Relaxed structures from a DFT study of an O vacancy near the interface of HfO2/SiO2 on Si(001)

They can include metastable forms and reference structures, such as a clean host or a free molecule. Learned potentials proposed many of the starting structures, and made any amorphous part.

A periodic cell (H4Hf33O129Si122, charge +1, net moment 1 μB), relaxed in HSE06:
288
Lattice="10.8885 0 0 0 10.8885 0 1.0762 -0.3654 37.9438" pbc="T T T"
O 2.857 2.715 0.14
O 8.316 8.092 0.215
Si 4.028 3.843 0.313
Si 9.455 9.246 0.316
Si 1.602 1.714 0.424
Si 2.01 7.046 0.394
Si 4.105 9.382 0.439
Si 7.195 6.956 0.517
Si 7.501 1.783 0.619
Si 9.166 3.555 0.635
Si 2.826 0.042 1.63
Si 0.241 8.126 1.567
Si 8.474 -0.001 1.748
Si 5.662 2.769 1.681
Si 3.02 5.45 1.734
Si 8.301 5.37 1.814
Si 5.628 8.179 1.757
Si 0.102 2.743 1.854
Si 4.261 1.365 2.995
Si 9.778 6.775 3.012
Si 1.527 9.519 3.008
Si 1.552 4.141 3.077
Si 4.338 6.787 3.139
Si 7.024 9.552 3.067
Si 9.786 1.28 3.203
Si 6.919 4.093 3.172
Si 5.619 0.011 4.393
Si 2.918 2.725 4.385
Si 8.344 2.692 4.438
Si 0.205 5.47 4.447
Si 8.398 8.147 4.379
Si 2.907 8.175 4.388
Si 5.637 5.452 4.545
Si 0.253 10.819 4.501
Si 1.598 1.355 5.793
Si 6.974 1.351 5.777
Si 4.242 4.065 5.806
Si 9.722 4.074 5.775
Si 1.561 6.832 5.778
Si 7.05 6.819 5.811
Si 4.274 9.526 5.766
Si 9.729 9.482 5.797
Si 8.354 -0.014 7.103
Si 5.628 2.711 7.136
Si 11.089 2.71 7.126
Si 2.9 5.46 7.127
Si 5.65 8.175 7.133
Si 2.942 -0.002 7.16
Si 8.383 5.43 7.163
Si 11.088 8.143 7.161
Si 9.704 1.345 8.469
Si 4.305 1.359 8.518
Si 1.549 4.1 8.472
Si 6.988 4.063 8.495
Si 4.28 6.795 8.485
Si 9.737 6.791 8.527
Si 1.562 9.511 8.501
Si 7.017 9.537 8.483
Si 11.045 -0.034 9.82
Si 8.335 2.686 9.847
Si 2.938 2.771 9.811
Si 5.631 5.429 9.846
Si 8.357 8.171 9.847
Si 5.684 -0.001 9.856
Si 11.091 5.422 9.867
Si 2.941 8.159 9.858
Si 1.549 1.375 11.056
Si 4.291 4.086 11.248
Si 9.679 4.068 11.177
Si 1.572 6.79 11.21
Si 6.975 6.816 11.18
Si 4.351 9.513 11.195
Si 9.69 9.522 11.245
Si 7.01 1.332 11.275
Si 2.963 0.083 12.371
Si 11.051 2.645 12.426
Si 8.33 5.472 12.516
Si 11.088 8.152 12.547
Si 5.646 2.708 12.62
Si 2.949 5.481 12.602
Si 5.679 8.147 12.626
Si 8.315 -0.066 12.681
Si 1.514 4.019 13.731
Si 1.66 9.587 13.683
Si 4.26 1.302 13.919
Si 9.762 1.311 13.905
Si 6.987 4.137 13.927
Si 9.707 6.803 13.906
Si 4.253 6.872 14.04
Si 7 9.448 14.147
Si 0.531 0.136 15.105
Si 2.587 2.468 15.08
Si 8.671 2.996 15.088
Si 10.895 5.171 15.055
Si 3.284 8.751 15.14
Si 5.086 10.376 15.194
Si 5.843 5.704 15.313
Si 8.215 7.797 15.464
O 1.551 1.313 15.599
O 9.78 4.084 15.627
O 7.026 6.728 15.776
H 0.725 5.802 16.185
O 7.972 2.297 16.383
O 2.986 3.245 16.455
O 11.147 10.136 16.465
H 5.331 -0.107 16.61
O 2.507 8.626 16.611
O 5.174 5.231 16.727
O 8.893 7.997 16.969
Si 1.263 9.283 17.424
Si 7.818 2.654 17.938
Si 2.488 3.372 17.983
O 1.017 4.064 18.098
O 11.272 8.119 18.115
O 6.417 3.43 18.166
Si 5.277 4.574 18.187
O 9.948 5.849 18.199
Si 9.813 7.449 18.185
O 9.188 3.378 18.412
O 1.834 10.214 18.616
O 7.591 1.264 18.703
O 2.3 1.928 18.669
O 3.776 4.127 18.663
Si 10.43 4.388 18.729
Si 2.903 0.472 19.04
O 5.847 5.592 19.329
O 9.164 7.861 19.657
O 6.527 9.967 19.753
Si 7.394 0.421 20.026
O 10.596 4.369 20.327
O 8.946 0.034 20.463
O 3.094 0.479 20.655
Si 6.275 5.247 20.859
O 7.728 4.648 21.148
O 3.924 8.255 21.076
Hf 5.808 8.732 21.087
Si 9.144 7.969 21.241
O 6.778 1.192 21.307
O 5.157 4.226 21.474
O 3.057 5.848 21.546
O 6.199 6.717 21.582
Si 9.606 -0.193 21.881
O 7.754 8.525 21.909
O 10.131 9.111 21.9
Hf 9.573 4.455 21.97
O 2.745 3.244 22.098
Si 3.728 4.512 22.121
O 9.365 6.644 22.125
Si 3.018 7.379 22.078
O 1.525 7.934 22.104
O 11.076 0.344 22.311
Hf 2.935 1.178 22.447
O 5.515 9.949 22.633
O 9.467 2.702 22.861
O 8.677 0.189 23.162
Hf 6.665 0.732 23.222
O 11.228 4.907 23.218
Hf 0.898 9.339 23.332
Hf 7.514 6.893 23.392
O 2.721 10.169 23.39
O 4.613 1.518 23.475
O 1.491 1.889 23.661
O 6.33 5.279 23.743
O 3.611 7.461 23.658
O 3.704 4.738 23.779
O 8.738 5.137 24.003
Hf 10.477 1.534 24.069
Hf 1.781 3.877 24.208
O 5.969 7.808 24.402
Hf 4.508 9.457 24.4
O 6.857 2.237 24.55
Hf 10.431 6.142 24.707
O 0.711 7.872 24.73
O 8.833 7.62 24.792
Hf 4.907 6.072 24.909
O 10.863 10.546 24.875
Hf 7.358 4.059 25.08
O 6.248 10.514 25.073
O 11.043 3.057 25.356
Hf 4.611 2.191 25.482
O 1.358 5.487 25.502
O 3.849 0.173 25.643
O 2.782 2.917 25.809
O 5.434 4.088 25.838
O 3.605 8.621 26.104
O 6.888 6.065 26.24
Hf 2.056 7.256 26.243
O 3.71 6.049 26.534
O 9.808 5.988 26.598
O 8.582 9.834 26.652
Hf 8.368 7.62 26.773
Hf 10.513 10.4 26.891
O 9.97 1.442 27.024
O 7.854 3.603 26.992
O 1.556 0.697 27.092
O 1.276 9.066 27.089
Hf 6.687 10.554 27.056
O 5.385 1.48 27.175
Hf 1.019 2.619 27.195
Hf 3.026 10.243 27.251
O 6.627 8.561 27.484
Hf 6.601 4.978 27.958
O 9.966 7.925 28.035
O 10.429 3.869 28.221
O 1.834 6.782 28.211
O 2.353 3.643 28.335
Hf 8.927 2.45 28.422
O 7.395 0.963 28.489
Hf 3.383 5.377 28.516
O 4.956 3.869 28.552
O 8.065 6.177 28.616
O 4.898 10.083 28.569
Hf 9.998 5.807 28.765
O 5.19 6.398 28.852
O 10.512 10.337 28.971
Hf 5.721 2.127 29.1
Hf 11.568 8.504 29.157
O 2.444 9.69 29.238
Hf 5.754 8.241 29.282
O 0.93 1.843 29.446
O 7.362 3.493 29.438
O 3.931 1.439 29.826
O 10.971 6.887 30.199
O 9.287 1.898 30.345
Hf 2.403 2.883 30.264
O 7.357 8.348 30.33
O 2.894 5.025 30.384
Hf 3.614 10.413 30.549
Hf 10.846 0.484 30.679
O 9.588 4.62 30.775
O 4.636 8.734 30.917
O 11.504 9.338 31.052
O 5.896 2.545 31.253
Hf 7.964 3.247 31.473
O 2.047 0.843 31.567
O 1.105 3.639 31.693
Si 7.665 8.457 31.911
Si 10.625 4.448 31.991
O 3.541 3.341 32.092
O 7.107 4.959 32.093
O 2.456 7.208 32.192
O 9.086 7.828 32.235
Hf 11.059 7.807 32.261
O 7.464 10.003 32.312
O 9.873 0.205 32.405
Si 4.891 2.589 32.538
Hf 2.563 5.177 32.479
O 7.764 1.732 32.71
O 11.285 5.757 32.657
O 6.464 7.618 32.722
O 3.189 9.835 32.666
O 4.324 1.079 32.856
O 4.742 5.95 32.929
Si 8.381 0.28 33
Si 2.797 0.479 33.007
Hf 4.073 7.956 32.972
O 9.78 3.559 33.09
Si 6.395 5.966 33.097
O 5.452 3.306 33.881
O 11.157 8.717 33.994
O 1.945 0.807 34.289
O 2.479 5.23 34.427
O 7.179 5.892 34.516
O 8.195 0.042 34.602
Si 9.981 3.412 34.765
O 3.432 7.637 34.802
O 11.515 2.879 35.091
O 3.488 2.539 35.327
O 8.802 2.465 35.279
O 9.6 4.888 35.283
O 9.273 7.44 35.288
Si 5.111 2.801 35.416
Si 10.753 8.131 35.435
Si 1.963 1.954 35.46
Si 8.472 6.053 35.507
Si 2.469 6.47 35.461
Si 7.792 1.231 35.619
O 6.187 1.575 35.564
O 11.85 6.986 35.74
O 5.428 3.809 36.65
O 10.81 9.207 36.663
O 1.882 1.238 36.903
O 2.898 5.905 36.913
O 7.85 5.98 36.995
O 8.138 0.779 37.11
H 10.694 3.595 37.231
H 5.828 9.583 37.168
O 4.089 7.893 37.906

A periodic cell (H4Hf33O129Si122, charge +1, net moment 1 μB), relaxed in HSE06:
288
Lattice="10.8885 0 0 0 10.8885 0 1.0762 -0.3654 37.9438" pbc="T T T"
O 2.863 2.712 0.137
O 8.324 8.087 0.214
Si 4.032 3.841 0.312
Si 9.459 9.246 0.316
Si 1.608 1.712 0.423
Si 2.015 7.045 0.394
Si 4.112 9.378 0.435
Si 7.201 6.954 0.517
Si 7.506 1.78 0.618
Si 9.173 3.551 0.632
Si 2.834 0.039 1.625
Si 0.248 8.126 1.565
Si 8.48 -0.003 1.746
Si 5.668 2.769 1.679
Si 3.026 5.448 1.733
Si 8.309 5.367 1.81
Si 5.635 8.178 1.755
Si 0.109 2.741 1.852
Si 4.27 1.361 2.99
Si 9.787 6.771 3.008
Si 1.537 9.516 3.004
Si 1.559 4.138 3.074
Si 4.348 6.783 3.136
Si 7.032 9.549 3.065
Si 9.794 1.276 3.2
Si 6.928 4.09 3.169
Si 5.628 0.008 4.388
Si 2.927 2.721 4.38
Si 8.354 2.688 4.434
Si 0.215 5.467 4.443
Si 8.407 8.143 4.375
Si 2.917 8.172 4.382
Si 5.647 5.449 4.541
Si 0.264 10.816 4.496
Si 6.985 1.346 5.772
Si 1.609 1.351 5.788
Si 4.252 4.061 5.8
Si 9.733 4.069 5.769
Si 1.573 6.828 5.772
Si 7.061 6.815 5.805
Si 4.285 9.521 5.76
Si 9.741 9.477 5.791
Si 8.367 -0.019 7.096
Si 0.212 2.705 7.12
Si 5.639 2.706 7.127
Si 2.913 5.456 7.12
Si 5.662 8.17 7.127
Si 2.953 -0.006 7.152
Si 8.395 5.425 7.156
Si 0.213 8.138 7.153
Si 9.717 1.339 8.463
Si 4.319 1.351 8.509
Si 1.562 4.095 8.464
Si 6.999 4.057 8.485
Si 4.295 6.789 8.479
Si 9.752 6.784 8.517
Si 1.575 9.505 8.491
Si 7.032 9.53 8.476
Si 5.701 -0.006 9.847
Si 11.058 -0.042 9.811
Si 8.345 2.679 9.836
Si 2.952 2.763 9.799
Si 5.647 5.422 9.839
Si 2.956 8.157 9.848
Si 8.374 8.164 9.837
Si 11.105 5.416 9.859
Si 1.564 1.367 11.043
Si 4.308 4.074 11.235
Si 9.688 4.061 11.164
Si 1.587 6.789 11.196
Si 6.997 6.807 11.171
Si 4.37 9.508 11.185
Si 9.703 9.514 11.237
Si 7.025 1.325 11.268
Si 2.985 0.083 12.358
Si 11.056 2.632 12.406
Si 8.349 5.464 12.513
Si 11.105 8.147 12.538
Si 5.661 2.698 12.615
Si 2.964 5.473 12.576
Si 5.704 8.141 12.61
Si 8.329 -0.075 12.674
Si 1.521 4.012 13.692
Si 1.685 9.583 13.663
Si 4.277 1.292 13.919
Si 9.781 1.295 13.897
Si 7.009 4.122 13.923
Si 9.734 6.793 13.902
Si 4.282 6.85 14.007
Si 7.016 9.439 14.144
Si 2.597 2.481 15.049
Si 10.918 5.152 15.046
Si 0.566 0.132 15.093
Si 8.691 2.977 15.085
Si 3.305 8.713 15.1
Si 5.093 10.356 15.191
Si 5.866 5.697 15.299
Si 8.243 7.785 15.458
O 1.558 1.334 15.585
O 9.802 4.067 15.62
O 7.05 6.72 15.757
H 0.755 5.763 16.183
O 7.997 2.279 16.383
O 2.972 3.334 16.387
O 2.501 8.512 16.544
O 11.197 10.124 16.454
H 5.336 -0.134 16.607
O 5.197 5.248 16.72
O 8.923 7.964 16.966
Si 1.31 9.229 17.379
Si 7.83 2.649 17.934
Si 2.533 3.363 17.936
O 6.44 3.446 18.146
O 1.037 3.98 18.147
O 11.296 8.111 18.115
Si 5.296 4.585 18.176
O 10.001 5.828 18.217
Si 9.843 7.428 18.188
O 9.202 3.363 18.414
O 2.533 1.855 18.489
O 2.015 10.142 18.509
O 3.793 4.139 18.635
O 7.58 1.268 18.709
Si 10.451 4.357 18.751
Si 1.919 0.636 19.343
O 5.853 5.592 19.334
O 9.186 7.852 19.653
O 6.49 9.984 19.762
Si 7.366 0.432 20.036
O 10.587 4.339 20.353
O 8.912 0.038 20.486
O 2.835 0.518 20.684
Si 6.256 5.249 20.87
O 3.9 8.264 21.112
Hf 5.783 8.737 21.091
O 7.71 4.652 21.17
Si 9.138 7.971 21.237
O 6.75 1.211 21.313
O 5.131 4.23 21.478
O 3.035 5.854 21.574
O 6.172 6.719 21.59
Si 9.57 -0.186 21.905
O 7.739 8.521 21.891
O 10.111 9.121 21.908
Hf 9.555 4.455 21.989
O 2.716 3.256 22.134
Si 3.71 4.519 22.144
O 9.355 6.647 22.125
Si 2.992 7.384 22.107
O 1.498 7.938 22.125
O 11.032 0.357 22.354
Hf 2.884 1.187 22.493
O 5.493 9.958 22.636
O 9.424 2.716 22.913
O 8.636 0.189 23.183
Hf 6.632 0.746 23.226
O 11.21 4.912 23.232
Hf 0.869 9.347 23.349
Hf 7.5 6.898 23.39
O 2.695 10.17 23.416
O 4.592 1.524 23.484
O 1.459 1.896 23.699
O 6.317 5.283 23.749
O 3.58 7.465 23.69
O 3.699 4.742 23.801
O 8.723 5.154 24.009
Hf 10.441 1.543 24.113
Hf 1.766 3.891 24.228
O 5.954 7.816 24.396
Hf 4.491 9.465 24.411
O 6.822 2.246 24.564
Hf 10.417 6.152 24.718
O 11.579 7.883 24.748
O 8.817 7.631 24.794
Hf 4.902 6.082 24.922
O 10.838 10.548 24.892
Hf 7.348 4.065 25.081
O 6.227 10.52 25.081
O 11.027 3.081 25.377
Hf 4.603 2.202 25.491
O 1.347 5.502 25.511
O 3.831 0.188 25.651
O 2.772 2.928 25.822
O 5.431 4.101 25.863
O 3.604 8.635 26.123
O 6.875 6.077 26.24
Hf 2.053 7.27 26.247
O 3.701 6.058 26.542
O 9.79 5.993 26.604
O 8.564 9.839 26.659
Hf 8.352 7.628 26.775
Hf 10.496 10.4 26.904
O 9.949 1.446 27.012
O 7.849 3.61 26.991
O 1.537 0.705 27.098
O 1.268 9.076 27.096
Hf 6.671 10.559 27.062
O 5.371 1.484 27.183
Hf 1.008 2.628 27.207
Hf 3.012 10.257 27.261
O 6.609 8.566 27.486
Hf 6.584 4.978 27.953
O 9.955 7.935 28.035
O 10.413 3.873 28.229
O 1.833 6.798 28.218
O 2.34 3.655 28.343
Hf 8.914 2.451 28.423
O 7.383 0.968 28.493
Hf 3.372 5.387 28.524
O 4.942 3.873 28.561
O 8.046 6.183 28.615
O 4.889 10.091 28.585
Hf 9.978 5.811 28.769
O 5.18 6.4 28.857
O 10.499 10.345 28.98
Hf 5.71 2.132 29.107
Hf 11.558 8.507 29.161
O 2.429 9.704 29.248
Hf 5.746 8.242 29.288
O 0.921 1.851 29.448
O 7.352 3.498 29.437
O 3.919 1.446 29.83
O 10.958 6.889 30.199
O 9.278 1.903 30.347
Hf 2.394 2.889 30.268
O 7.35 8.349 30.334
O 2.886 5.031 30.391
Hf 3.611 10.417 30.553
Hf 10.839 0.489 30.685
O 9.577 4.625 30.78
O 4.626 8.731 30.92
O 11.492 9.34 31.056
O 5.887 2.548 31.256
Hf 7.955 3.251 31.474
O 2.038 0.846 31.57
O 1.096 3.642 31.696
Si 7.656 8.46 31.915
Si 10.616 4.451 31.994
O 3.533 3.344 32.097
O 7.098 4.962 32.095
O 2.446 7.21 32.197
O 9.077 7.831 32.241
Hf 11.05 7.809 32.264
O 7.455 10.007 32.313
O 9.865 0.21 32.409
Si 4.883 2.591 32.54
Hf 2.554 5.18 32.484
O 7.755 1.736 32.711
O 11.276 5.76 32.661
O 6.456 7.622 32.726
O 3.182 9.837 32.669
O 4.316 1.081 32.854
O 4.735 5.952 32.934
Si 8.372 0.284 33.002
Si 2.789 0.481 33.009
Hf 4.065 7.958 32.976
O 9.772 3.56 33.092
Si 6.388 5.969 33.101
O 5.448 3.306 33.883
O 11.154 8.719 33.996
O 1.94 0.808 34.292
O 2.471 5.231 34.431
O 7.175 5.894 34.518
O 8.188 0.043 34.603
Si 9.976 3.413 34.767
O 3.425 7.639 34.806
O 11.51 2.879 35.092
O 3.484 2.541 35.327
O 8.797 2.466 35.282
O 9.596 4.889 35.284
O 9.269 7.442 35.289
Si 5.107 2.802 35.418
Si 10.749 8.132 35.438
Si 1.959 1.955 35.462
Si 8.469 6.054 35.508
Si 2.463 6.471 35.465
Si 7.788 1.231 35.621
O 6.183 1.575 35.568
O 11.845 6.987 35.744
O 5.427 3.812 36.649
O 10.809 9.21 36.663
O 1.882 1.239 36.904
O 2.896 5.904 36.914
O 7.848 5.98 36.997
O 8.137 0.776 37.111
H 10.7 3.592 37.229
H 5.835 9.577 37.163
O 4.097 7.888 37.903

A periodic cell (H4Hf33O129Si122), relaxed in HSE06:
288
Lattice="10.8885 0 0 0 10.8885 0 1.0762 -0.3654 37.9438" pbc="T T T"
O 2.837 2.727 0.167
O 8.295 8.121 0.215
Si 4.021 3.843 0.295
Si 9.45 9.261 0.264
Si 1.58 1.725 0.424
Si 1.988 7.049 0.372
Si 4.079 9.394 0.436
Si 7.184 6.974 0.495
Si 7.493 1.795 0.579
Si 9.153 3.573 0.627
Si 0.22 8.138 1.546
Si 2.802 0.053 1.634
Si 8.464 0.012 1.715
Si 5.652 2.771 1.665
Si 3.007 5.459 1.717
Si 5.609 8.19 1.746
Si 8.279 5.386 1.806
Si 0.079 2.757 1.856
Si 4.242 1.38 2.99
Si 9.755 6.795 3.003
Si 1.496 9.529 3.005
Si 7.006 9.573 3.048
Si 1.533 4.159 3.07
Si 4.312 6.803 3.13
Si 9.754 1.293 3.196
Si 6.894 4.105 3.164
Si 5.598 0.024 4.387
Si 2.894 2.741 4.382
Si 8.316 2.706 4.44
Si 0.181 5.487 4.441
Si 2.878 8.188 4.388
Si 8.369 8.166 4.372
Si 5.608 5.466 4.539
Si 0.22 10.834 4.498
Si 1.566 1.375 5.79
Si 6.943 1.367 5.783
Si 4.21 4.085 5.809
Si 9.694 4.094 5.776
Si 1.527 6.848 5.784
Si 7.018 6.839 5.807
Si 4.246 9.545 5.766
Si 9.693 9.501 5.8
Si 8.317 0 7.117
Si 5.595 2.732 7.141
Si 11.058 2.73 7.133
Si 2.864 5.475 7.137
Si 5.617 8.192 7.139
Si 2.908 0.02 7.161
Si 8.35 5.451 7.164
Si 11.049 8.161 7.166
Si 4.264 1.386 8.526
Si 9.666 1.368 8.478
Si 1.512 4.12 8.493
Si 6.952 4.088 8.502
Si 4.242 6.816 8.494
Si 9.694 6.813 8.54
Si 1.521 9.534 8.502
Si 6.976 9.553 8.505
Si 11.004 -0.013 9.829
Si 2.903 2.792 9.84
Si 5.636 0.027 9.87
Si 8.297 2.713 9.858
Si 11.046 5.447 9.886
Si 5.592 5.451 9.861
Si 2.895 8.183 9.862
Si 8.31 8.181 9.879
Si 1.506 1.39 11.075
Si 9.632 4.096 11.202
Si 1.527 6.823 11.225
Si 6.921 6.825 11.223
Si 4.292 9.542 11.202
Si 6.963 1.368 11.285
Si 4.257 4.119 11.279
Si 9.649 9.546 11.263
Si 2.903 0.091 12.405
Si 11.015 2.672 12.44
Si 2.907 5.527 12.623
Si 8.27 5.47 12.57
Si 5.606 8.184 12.64
Si 11.043 8.177 12.576
Si 8.262 -0.033 12.685
Si 5.612 2.739 12.659
Si 1.478 4.054 13.741
Si 1.597 9.612 13.745
Si 4.207 1.326 13.931
Si 9.708 1.344 13.906
Si 9.646 6.834 13.927
Si 6.941 4.138 14.027
Si 4.177 6.942 14.082
Si 6.928 9.493 14.143
Si 0.46 0.19 15.135
Si 2.552 2.505 15.099
Si 10.859 5.209 15.058
Si 8.659 2.984 15.178
Si 3.203 8.823 15.249
Si 5.033 10.422 15.231
Si 5.776 5.77 15.331
Si 8.147 7.867 15.459
O 1.478 1.379 15.585
O 9.773 4.101 15.653
O 6.977 6.779 15.777
H 0.744 5.862 16.134
O 8.126 2.203 16.511
O 2.986 3.216 16.493
O 11.073 10.268 16.535
H 5.323 -0.036 16.629
O 5.05 5.37 16.735
O 2.431 8.787 16.732
O 8.8 8.165 16.945
Si 1.164 9.435 17.542
O 6.403 3.507 17.907
O 9.889 5.971 17.936
Si 7.818 2.726 18.009
Si 2.455 3.425 18.005
O 0.986 4.149 17.993
Si 5.248 4.612 18.141
Si 9.69 7.559 18.168
O 11.14 8.265 18.18
O 9.176 3.513 18.471
Si 10.413 4.585 18.597
O 3.759 4.173 18.659
O 1.711 10.373 18.74
O 2.243 2.036 18.774
O 7.458 1.52 18.995
O 5.912 5.537 19.296
O 8.964 7.773 19.628
Si 1.783 0.802 19.7
O 6.857 10.036 19.956
O 9.366 0.339 20.196
Si 7.734 0.509 20.21
O 10.676 4.822 20.161
Si 6.415 5.186 20.799
O 2.858 0.604 20.895
Si 10.642 1.021 20.931
O 7.854 4.522 21.072
Si 9.229 7.979 21.216
Hf 6.084 8.817 21.285
O 5.329 4.157 21.456
O 6.439 6.67 21.479
O 10.414 8.921 21.562
O 7.353 1.066 21.668
O 3.315 5.771 21.665
O 10.224 2.423 21.771
Hf 9.754 4.446 21.801
O 4.231 8.243 21.875
O 9.353 6.567 22.055
O 1.629 7.723 22.117
O 7.909 8.562 22.076
O 2.901 3.161 22.186
Si 3.938 4.38 22.206
O 11.04 0.244 22.321
Si 3.086 7.206 22.355
O 5.449 10.297 22.543
Hf 3.204 1.033 22.79
O 11.317 4.803 23.127
Hf 0.747 9.23 23.098
Hf 7.628 6.64 23.32
O 2.64 9.957 23.281
Hf 6.663 0.845 23.513
O 4.983 1.952 23.547
O 1.634 1.807 23.698
O 6.515 5.019 23.823
Hf 10.486 1.54 23.885
O 3.886 4.614 23.856
O 8.9 4.88 23.931
O 8.477 2.046 23.959
O 3.403 7.224 24.029
O 5.93 7.617 24.039
Hf 4.501 9.203 24.103
Hf 1.885 3.828 24.16
O 11.508 7.833 24.633
Hf 10.472 6.038 24.713
O 10.675 10.633 24.72
O 8.776 7.447 24.776
O 6.286 10.163 24.866
O 3.775 0.349 25.035
Hf 7.556 3.626 25.008
Hf 5.09 5.932 24.987
O 11.057 3.058 25.234
O 1.424 5.491 25.435
O 6.654 1.681 25.51
Hf 4.601 2.204 25.682
O 2.77 3.002 25.869
O 5.636 4.015 25.93
Hf 2.202 7.327 25.992
O 3.755 8.791 26.001
O 6.742 6.28 26.326
O 3.798 6.041 26.499
O 8.657 9.776 26.515
O 9.836 6.004 26.592
Hf 6.878 -0.23 26.741
O 1.508 0.782 26.843
Hf 8.349 7.589 26.773
Hf 10.576 10.445 26.77
O 8.031 3.766 26.909
O 1.326 9.131 26.852
Hf 3.07 10.484 26.89
O 9.979 1.469 27.047
Hf 0.977 2.718 27.138
O 4.744 0.911 27.323
O 6.542 8.843 27.553
Hf 6.555 4.928 27.895
O 1.981 6.909 28.047
O 10.021 7.938 28.008
O 7.302 1.148 28.177
O 10.432 3.923 28.193
O 2.284 3.789 28.301
Hf 8.917 2.51 28.377
O 4.949 3.696 28.468
Hf 3.42 5.474 28.481
O 8.073 6.181 28.538
Hf 10.005 5.866 28.734
O 5.256 6.412 28.838
O 2.822 9.727 28.85
O 10.667 10.333 28.855
Hf 0.877 8.52 28.959
Hf 5.632 1.888 29.197
O 0.956 1.875 29.351
O 7.335 3.471 29.407
Hf 5.796 8.354 29.379
O 5.434 10.507 29.647
O 3.761 1.522 29.885
O 11.108 6.948 30.1
Hf 2.386 2.984 30.19
O 9.305 1.876 30.264
O 2.917 5.119 30.361
O 7.404 8.231 30.366
Hf 3.633 10.382 30.514
Hf 10.926 0.491 30.57
O 9.578 4.651 30.755
O 4.446 8.502 30.891
O 0.954 9.367 30.869
O 5.889 2.496 31.244
Hf 7.963 3.247 31.395
O 1.975 0.858 31.596
O 1.1 3.695 31.662
Si 7.748 8.415 31.931
O 3.549 3.403 32.044
Si 10.62 4.503 31.97
O 7.102 4.923 32.088
Hf 11.197 7.875 32.129
O 9.208 7.851 32.175
O 9.916 0.095 32.267
O 2.434 7.226 32.252
O 7.504 9.956 32.323
Hf 2.554 5.199 32.449
Si 4.859 2.606 32.508
O 7.859 1.713 32.627
O 11.279 5.825 32.605
O 6.546 7.593 32.749
O 3.241 9.852 32.696
Si 8.451 0.252 32.923
O 4.272 1.132 32.878
O 4.763 5.965 32.938
Si 2.766 0.484 32.989
Hf 4.089 7.968 32.955
O 9.813 3.604 33.087
Si 6.41 5.947 33.09
O 5.444 3.313 33.855
O 11.199 8.714 33.928
O 1.937 0.788 34.304
O 2.47 5.221 34.41
O 8.297 0.076 34.547
O 7.207 5.844 34.509
Si 10.01 3.442 34.746
O 3.447 7.631 34.812
O 11.531 2.886 35.099
O 9.278 7.456 35.25
O 3.502 2.517 35.342
O 8.817 2.508 35.26
O 9.645 4.909 35.304
Si 5.125 2.784 35.379
Si 2.471 6.47 35.432
Si 10.769 8.136 35.361
O 6.223 1.57 35.508
Si 1.97 1.945 35.451
Si 8.497 6.059 35.483
Si 7.835 1.247 35.557
O 11.853 6.996 35.721
O 5.437 3.775 36.637
O 10.803 9.206 36.614
O 1.871 1.247 36.909
O 2.881 5.904 36.901
O 7.861 6.001 36.975
O 8.155 0.798 37.065
H 10.704 3.623 37.237
H 5.8 9.607 37.171
O 4.066 7.904 37.909
